Relaxed structures: Immm Nb3B4(001) on I4/mcm Mo5Si3(101)

5 cells of Nb3B4(001) on 1 of Mo5Si3(101), with [2-10] along [1-1-1]; the film is strained by +4.4% and −3.8% in the plane and −0.1% along its normal. The learned potential PET-MAD placed the film on the substrate, for up to three pairs of terminations. DFT then relaxed up to 6 Å on each side of the interface, with the rest of the substrate held and the rest of the film rigid, and the same atoms of each slab alone.

The interface (40 B, 30 Mo, 30 Nb and 18 Si atoms), relaxed in r2SCAN+rVV10:
118
Lattice="7.2378 0 0 0.8266 7.1904 0 0 0 40.32" pbc="T T F"
Mo 3.924 6.407 7.353
Si 0.824 2.881 7.558
Si 4.524 3.94 7.582
Mo 0.645 0.376 7.714
Mo 6.766 5.128 7.806
Si 5.258 0.384 7.942
Mo 3.126 1.823 8.094
Mo 2.204 4.797 8.518
Mo 6.033 2.496 9.119
Si 3.06 7.007 9.674
Mo 5.086 5.521 9.796
Si 3.746 3.345 9.95
Mo 7.744 6.927 9.877
Mo 1.382 2.195 10.102
Si 7.331 4.357 10.287
Mo 4.254 0.913 10.706
Mo 2.345 4.998 11.336
Si 6.513 1.524 11.738
Mo 5.246 3.683 11.988
Si 2.905 2.59 12.123
Mo 6.924 6.182 12.103
Mo 1.537 0.379 12.214
Si 4.367 6.053 12.461
Mo 0.552 3.382 12.856
Mo 4.408 1.04 13.526
Si 1.419 5.56 13.92
Mo 3.43 4.052 14.169
Si 2.07 1.839 14.264
Mo 6.093 5.447 14.313
Mo 6.934 0.778 14.351
Si 5.686 2.936 14.665
Mo 3.446 6.593 14.973
Mo 0.742 3.54 15.701
Si 4.862 0.029 16.191
Mo 3.586 2.207 16.304
Si 1.256 1.06 16.385
Mo 0.747 6.059 16.514
Mo 5.265 4.724 16.564
Si 2.782 4.51 16.877
Mo 6.188 1.946 17.141
Mo 3.575 6.724 17.853
Si 7.048 4.123 18.202
Mo 1.744 2.503 18.403
Si 0.385 0.434 18.501
Si 4.02 1.443 18.776
Mo 4.584 3.913 19.015
Mo 6.313 6.519 18.989
Mo 1.932 5.229 19.197
Nb 7.059 4.433 20.839
Nb 4.313 5.974 20.842
Nb 0.893 0.247 20.902
Nb 5.428 1.644 20.856
Nb 2.643 3.038 20.902
B 4.842 3.811 21.584
B 2.081 5.203 21.602
B 6.612 6.635 21.559
B 3.083 0.921 21.724
B 0.344 2.35 21.712
B 4.455 0.199 22.542
B 0.726 5.936 22.521
B 1.719 1.646 22.61
B 6.205 3.072 22.578
B 3.481 4.517 22.552
Nb 6.675 0.904 23.48
Nb 3.985 2.368 23.477
Nb 1.224 3.793 23.48
Nb 5.733 5.236 23.452
Nb 2.994 6.671 23.479
B 4.439 0.195 24.373
B 1.707 1.637 24.397
B 6.212 3.076 24.384
B 3.482 4.51 24.369
B 0.741 5.944 24.361
B 3.074 0.916 25.331
B 0.333 2.35 25.335
B 4.85 3.795 25.328
B 2.114 5.229 25.326
B 6.62 6.663 25.323
Nb 0.814 0.195 26.06
Nb 5.322 1.633 26.06
Nb 2.592 3.071 26.06
Nb 7.1 4.509 26.06
Nb 4.37 5.947 26.06
Nb 3.068 0.913 27.899
Nb 0.339 2.352 27.899
Nb 4.847 3.79 27.899
Nb 2.117 5.228 27.899
Nb 6.625 6.666 27.899
B 0.813 0.194 28.624
B 5.321 1.632 28.624
B 2.591 3.07 28.624
B 7.099 4.508 28.624
B 4.37 5.946 28.624
B 6.688 0.912 29.573
B 3.958 2.35 29.573
B 1.228 3.788 29.573
B 5.736 5.226 29.573
B 3.006 6.664 29.573
Nb 4.431 0.193 30.481
Nb 1.701 1.631 30.481
Nb 6.209 3.069 30.481
Nb 3.479 4.507 30.481
Nb 0.749 5.945 30.481
B 6.687 0.911 31.38
B 3.957 2.35 31.38
B 1.227 3.788 31.38
B 5.735 5.226 31.38
B 3.005 6.664 31.38
B 0.811 0.192 32.305
B 5.319 1.63 32.305
B 2.59 3.068 32.305
B 7.098 4.506 32.305
B 4.368 5.944 32.305
Nb 3.068 0.913 33.015
Nb 0.338 2.351 33.015
Nb 4.846 3.789 33.015
Nb 2.116 5.227 33.015
Nb 6.624 6.665 33.015

The strained slab of Immm Nb3B4(001) alone (40 B and 30 Nb atoms), relaxed in r2SCAN+rVV10:
70
Lattice="7.2378 0 0 0.8266 7.1904 0 0 0 25.6" pbc="T T F"
Nb 0.799 0.186 6.756
Nb 5.307 1.623 6.756
Nb 2.577 3.062 6.756
Nb 7.085 4.5 6.756
Nb 4.355 5.938 6.756
B 3.053 0.904 7.459
B 0.323 2.342 7.459
B 4.831 3.781 7.459
B 2.101 5.219 7.459
B 6.609 6.657 7.459
B 4.418 0.185 8.352
B 1.688 1.623 8.352
B 6.196 3.062 8.352
B 3.466 4.5 8.352
B 0.736 5.938 8.352
Nb 6.672 0.904 9.29
Nb 3.942 2.342 9.29
Nb 1.212 3.781 9.29
Nb 5.72 5.219 9.29
Nb 2.99 6.657 9.29
B 4.418 0.185 10.199
B 1.688 1.623 10.199
B 6.196 3.062 10.199
B 3.466 4.5 10.199
B 0.736 5.938 10.199
B 3.053 0.904 11.139
B 0.323 2.342 11.139
B 4.831 3.781 11.139
B 2.101 5.219 11.139
B 6.609 6.657 11.139
Nb 0.799 0.185 11.88
Nb 5.307 1.623 11.88
Nb 2.577 3.062 11.88
Nb 7.085 4.5 11.88
Nb 4.355 5.938 11.88
Nb 3.053 0.904 13.719
Nb 0.323 2.342 13.719
Nb 4.831 3.78 13.719
Nb 2.102 5.218 13.719
Nb 6.61 6.656 13.719
B 0.798 0.184 14.445
B 5.306 1.622 14.445
B 2.576 3.06 14.445
B 7.084 4.498 14.445
B 4.354 5.936 14.445
B 6.672 0.902 15.394
B 3.943 2.34 15.394
B 1.213 3.778 15.394
B 5.721 5.216 15.394
B 2.991 6.654 15.394
Nb 4.416 0.183 16.302
Nb 1.686 1.621 16.302
Nb 6.194 3.059 16.302
Nb 3.464 4.497 16.302
Nb 0.734 5.935 16.302
B 6.672 0.902 17.2
B 3.942 2.34 17.2
B 1.212 3.778 17.2
B 5.72 5.216 17.2
B 2.99 6.654 17.2
B 0.796 0.182 18.125
B 5.304 1.62 18.125
B 2.574 3.058 18.125
B 7.082 4.497 18.125
B 4.353 5.935 18.125
Nb 3.052 0.903 18.836
Nb 0.323 2.341 18.836
Nb 4.83 3.779 18.836
Nb 2.101 5.217 18.836
Nb 6.609 6.655 18.836

The interface (40 B, 30 Mo, 30 Nb and 18 Si atoms), relaxed in r2SCAN+rVV10:
118
Lattice="7.2378 0 0 0.8266 7.1904 0 0 0 40.32" pbc="T T F"
Si 0.787 2.928 7.322
Si 4.502 4.052 7.454
Mo 0.52 0.455 7.558
Mo 6.793 5.144 7.624
Si 5.087 0.335 7.846
Mo 3.052 1.905 7.852
Mo 2.185 4.788 8.367
Mo 6.024 2.475 8.896
Si 3.071 6.999 9.301
Mo 5.095 5.503 9.599
Si 3.754 3.337 9.721
Mo 7.739 6.963 9.681
Mo 1.381 2.209 9.867
Si 7.333 4.35 10.05
Mo 4.235 0.894 10.441
Mo 2.342 4.992 11.103
Si 6.492 1.523 11.53
Mo 5.24 3.68 11.758
Si 2.902 2.582 11.888
Mo 6.922 6.175 11.879
Mo 1.53 0.371 11.971
Si 4.367 6.053 12.23
Mo 0.552 3.382 12.624
Mo 4.408 1.04 13.294
Si 1.419 5.56 13.689
Mo 3.423 4.043 13.936
Si 2.067 1.843 14.05
Mo 6.099 5.438 14.05
Mo 6.949 0.765 14.113
Si 5.699 2.94 14.421
Mo 3.452 6.589 14.729
Mo 0.754 3.543 15.476
Si 4.868 0.016 15.906
Mo 3.625 2.203 16.052
Si 1.268 1.016 16.155
Mo 5.221 4.71 16.33
Mo 0.714 6.078 16.298
Si 2.733 4.527 16.737
Mo 6.23 1.911 16.854
Mo 3.639 6.698 17.601
Mo 1.785 2.495 18.035
Si 6.953 4.28 17.998
Si 0.55 0.26 18.37
Si 4.121 1.48 18.517
Mo 4.405 3.928 18.895
Mo 6.208 6.597 18.982
Mo 1.736 5.16 19.188
Mo 6.881 2.255 19.414
Nb 3.87 5.965 20.808
Nb 2.13 2.982 20.892
Nb 6.604 4.504 20.862
Nb 0.292 0.146 20.967
Nb 4.831 1.621 20.994
B 4.357 3.797 21.622
B 1.639 5.164 21.627
B 6.124 6.643 21.63
B 2.568 0.869 21.746
B 7.096 2.336 21.725
B 3.942 0.156 22.614
B 1.217 1.599 22.637
B 5.719 3.071 22.623
B 3.012 4.488 22.565
B 7.498 5.907 22.602
Nb 6.192 0.89 23.53
Nb 3.469 2.329 23.533
Nb 0.743 3.756 23.503
Nb 5.255 5.216 23.492
Nb 2.523 6.626 23.516
B 3.948 0.166 24.425
B 1.215 1.606 24.433
B 5.724 3.056 24.42
B 2.997 4.483 24.401
B 7.501 5.918 24.411
B 2.583 0.888 25.38
B 7.086 2.328 25.372
B 4.36 3.77 25.371
B 1.632 5.201 25.367
B 6.137 6.635 25.37
Nb 0.326 0.17 26.103
Nb 4.834 1.608 26.103
Nb 2.105 3.046 26.103
Nb 6.613 4.484 26.103
Nb 3.883 5.922 26.103
Nb 2.581 0.888 27.942
Nb 7.089 2.326 27.942
Nb 4.359 3.764 27.942
Nb 1.629 5.202 27.942
Nb 6.137 6.64 27.942
B 0.326 0.168 28.668
B 4.834 1.606 28.668
B 2.104 3.044 28.668
B 6.612 4.482 28.668
B 3.882 5.92 28.668
B 6.2 0.886 29.617
B 3.47 2.324 29.617
B 0.741 3.762 29.617
B 5.248 5.2 29.617
B 2.519 6.638 29.617
Nb 3.943 0.167 30.525
Nb 1.213 1.605 30.525
Nb 5.721 3.043 30.525
Nb 2.992 4.481 30.525
Nb 7.5 5.919 30.525
B 6.199 0.886 31.423
B 3.469 2.324 31.423
B 0.74 3.762 31.423
B 5.248 5.2 31.423
B 2.518 6.638 31.423
B 0.324 0.166 32.349
B 4.832 1.604 32.349
B 2.102 3.043 32.349
B 6.61 4.481 32.349
B 3.88 5.919 32.349
Nb 2.58 0.887 33.059
Nb 7.088 2.325 33.059
Nb 4.358 3.763 33.059
Nb 1.628 5.201 33.059
Nb 6.136 6.639 33.059

The interface (40 B, 30 Mo, 30 Nb and 18 Si atoms), relaxed in r2SCAN+rVV10:
118
Lattice="7.2378 0 0 0.8266 7.1904 0 0 0 40.32" pbc="T T F"
Mo 5.937 2.335 7.129
Si 1.044 2.914 7.749
Mo 3.893 6.493 7.655
Si 4.407 4.053 7.955
Mo 0.631 0.463 8.073
Mo 6.782 4.979 8.15
Si 5.298 0.2 8.301
Mo 3.266 1.764 8.4
Mo 2.178 4.838 8.928
Mo 6.07 2.445 9.565
Si 3.087 7.01 10.026
Mo 5.104 5.493 10.167
Si 3.736 3.326 10.309
Mo 7.76 6.93 10.259
Mo 1.385 2.185 10.445
Si 7.346 4.36 10.682
Mo 4.258 0.912 11.091
Mo 2.355 4.995 11.73
Si 6.511 1.505 12.148
Mo 5.234 3.676 12.365
Si 2.893 2.58 12.479
Mo 6.925 6.175 12.479
Mo 1.537 0.379 12.593
Si 4.367 6.053 12.84
Mo 0.552 3.382 13.235
Mo 4.408 1.04 13.905
Si 1.418 5.561 14.267
Si 2.08 1.84 14.646
Mo 3.425 4.049 14.566
Mo 6.954 0.769 14.742
Mo 6.092 5.435 14.68
Si 5.7 2.92 15.037
Mo 3.444 6.591 15.332
Mo 0.767 3.551 16.092
Si 4.827 0.019 16.57
Mo 3.579 2.204 16.704
Si 1.259 1.078 16.777
Mo 0.74 6.087 16.833
Mo 5.249 4.682 16.91
Mo 6.179 1.926 17.534
Si 2.705 4.492 17.49
Mo 3.555 6.717 18.197
Si 7.157 4.114 18.511
Mo 1.721 2.451 18.833
Si 0.41 0.322 18.853
Mo 6.333 6.418 19.143
Si 3.973 1.36 19.222
Mo 4.609 3.875 19.247
Nb 5.738 1.651 21.018
Nb 7.352 4.475 21.05
Nb 4.551 5.995 21.097
Nb 1.197 0.193 21.153
Nb 2.877 3.077 21.164
B 5.126 3.813 21.823
B 6.889 6.651 21.806
B 0.639 2.347 21.902
B 2.376 5.211 21.929
B 3.385 0.956 21.961
B 4.751 0.221 22.764
B 1.994 1.648 22.82
B 6.5 3.076 22.77
B 3.77 4.522 22.817
B 1.008 5.942 22.756
Nb 6.956 0.911 23.698
Nb 4.277 2.379 23.702
Nb 1.502 3.799 23.727
Nb 6.021 5.241 23.677
Nb 3.29 6.68 23.737
B 4.731 0.205 24.606
B 1.99 1.645 24.624
B 6.498 3.084 24.607
B 3.777 4.52 24.618
B 1.029 5.955 24.606
B 3.364 0.926 25.559
B 0.618 2.358 25.558
B 5.141 3.803 25.561
B 2.399 5.236 25.562
B 6.91 6.673 25.551
Nb 1.103 0.204 26.298
Nb 5.61 1.642 26.298
Nb 2.881 3.08 26.298
Nb 7.389 4.518 26.298
Nb 4.659 5.956 26.298
Nb 3.357 0.922 28.137
Nb 0.627 2.36 28.137
Nb 5.135 3.798 28.137
Nb 2.405 5.236 28.137
Nb 6.913 6.675 28.137
B 1.102 0.203 28.862
B 5.61 1.641 28.862
B 2.88 3.079 28.862
B 7.388 4.517 28.862
B 4.658 5.955 28.862
B 6.976 0.92 29.811
B 4.246 2.358 29.811
B 1.517 3.797 29.811
B 6.024 5.235 29.811
B 3.295 6.673 29.811
Nb 4.719 0.202 30.719
Nb 1.989 1.64 30.719
Nb 6.497 3.078 30.719
Nb 3.768 4.516 30.719
Nb 1.038 5.954 30.719
B 6.975 0.92 31.618
B 4.245 2.358 31.618
B 1.516 3.796 31.618
B 6.024 5.234 31.618
B 3.294 6.673 31.618
B 1.1 0.201 32.543
B 5.608 1.639 32.543
B 2.878 3.077 32.543
B 7.386 4.515 32.543
B 4.656 5.953 32.543
Nb 3.356 0.921 33.253
Nb 0.626 2.36 33.253
Nb 5.134 3.798 33.253
Nb 2.404 5.236 33.253
Nb 6.912 6.674 33.253
